Relaxed surfaces of NaFe4As12 (Im-3)

Miller indices refer to the conventional cell with roughly a = 8.3 Å. A slab's termination, or an adsorbate's site, needn't be the most stable one. Unless it was free, the lattice is the bulk crystal's, which may come from another functional.

A (100) slab (48 As, 16 Fe and 4 Na atoms), relaxed in r2SCAN with the first 27 atoms held:
68
Lattice="8.3294 0 0 0 8.3294 0 0 0 30.2175" pbc="T T F"
As 1.261 0 11.606
As 7.068 0 11.606
Fe 2.082 2.082 12.396
Fe 6.247 2.082 12.396
Fe 2.082 6.247 12.396
Fe 6.247 6.247 12.396
As 0 2.872 13.217
As 2.903 4.165 13.186
As 5.426 4.165 13.186
As 0 5.457 13.217
Na 0 0 14.478
As 2.872 1.261 14.478
As 5.457 1.261 14.478
As 2.872 7.068 14.478
As 5.457 7.068 14.478
As 0 2.872 15.739
As 0 5.457 15.739
As 2.903 4.165 15.771
As 5.426 4.165 15.771
Fe 2.082 2.082 16.56
Fe 6.247 2.082 16.56
Fe 2.082 6.247 16.56
Fe 6.247 6.247 16.56
As 1.261 0 17.35
As 7.068 0 17.35
As 4.165 1.292 17.382
As 4.165 7.037 17.382
As 0 2.941 7.448
As 0 5.388 7.448
As 2.96 4.165 7.632
As 5.369 4.164 7.632
Fe 2.033 2.146 8.265
Fe 6.296 2.146 8.266
Fe 2.033 6.184 8.266
Fe 6.297 6.184 8.265
As 1.227 0 8.977
As 7.103 0 8.977
As 4.165 1.263 8.974
As 4.165 7.066 8.974
As 1.25 2.907 10.392
As 7.078 2.907 10.393
Na 4.165 4.165 10.391
As 1.251 5.422 10.393
As 7.079 5.422 10.392
As 4.165 1.311 11.541
As 4.164 7.019 11.541
Na 4.165 4.165 18.47
As 1.273 2.899 18.609
As 7.056 2.899 18.608
As 1.274 5.431 18.608
As 7.056 5.43 18.609
As 4.165 1.271 19.95
As 4.165 7.059 19.95
As 1.248 0 19.954
As 7.081 0 19.954
Fe 2.064 2.113 20.773
Fe 6.265 2.113 20.773
Fe 2.064 6.217 20.773
Fe 6.266 6.216 20.773
As 2.969 4.165 21.211
As 5.36 4.164 21.211
As 0 2.936 21.43
As 0 5.393 21.43
As 2.924 1.247 22.814
As 5.404 1.246 22.812
As 2.925 7.084 22.812
As 5.405 7.082 22.814
Na 0 0 22.922

A (110) slab (48 As, 16 Fe and 4 Na atoms), relaxed in r2SCAN with the first 28 atoms held:
68
Lattice="8.3294 0 0 0 11.7795 0 0 0 25.7077" pbc="T T F"
As 1.261 3.859 10.58
As 7.068 3.859 10.58
As 2.903 9.748 10.58
As 5.426 9.748 10.58
Fe 2.082 0 11.494
Fe 6.247 0 11.494
As 4.165 1.139 11.472
As 4.165 4.751 11.516
Fe 2.082 5.89 11.494
Fe 6.247 5.89 11.494
As 0 7.029 11.472
As 0 10.64 11.516
As 1.261 2.031 12.408
As 7.068 2.031 12.408
As 2.903 7.921 12.408
As 5.426 7.921 12.408
As 4.165 2.967 13.3
As 0 8.857 13.3
As 1.292 4.998 13.547
As 7.037 4.998 13.547
As 2.872 10.888 13.547
As 5.457 10.888 13.547
Na 0 0 14.439
Fe 2.082 2.945 14.439
Fe 6.247 2.945 14.439
Na 4.165 5.89 14.439
Fe 2.082 8.835 14.439
Fe 6.247 8.835 14.439
As 0 2.952 7.545
As 4.165 8.842 7.545
As 2.919 4.955 7.56
As 5.41 4.955 7.56
As 1.246 10.845 7.56
As 7.084 10.845 7.56
Na 4.165 0.091 7.994
Na 0 5.981 7.994
Fe 2.012 2.975 8.538
Fe 6.317 2.975 8.537
Fe 2.152 8.865 8.538
Fe 6.178 8.865 8.537
As 1.278 0.808 9.385
As 7.052 0.808 9.385
As 2.887 6.698 9.385
As 5.442 6.698 9.385
As 4.165 2.857 9.619
As 0 8.746 9.619
As 5.424 0.95 15.277
As 2.905 0.95 15.276
As 1.26 6.84 15.276
As 7.07 6.839 15.277
As 0 2.885 15.626
As 4.164 8.775 15.626
As 2.91 3.771 16.477
As 5.419 3.771 16.478
As 1.255 9.661 16.477
As 7.075 9.661 16.478
As 0 0.889 17.188
As 4.165 6.779 17.188
Fe 2.044 5.852 17.293
Fe 6.286 5.852 17.293
Fe 2.121 11.742 17.293
Fe 6.208 11.741 17.293
As 0 4.722 17.38
As 4.165 10.612 17.38
As 2.951 1.956 18.21
As 5.378 1.956 18.21
As 1.213 7.846 18.21
As 7.116 7.846 18.21
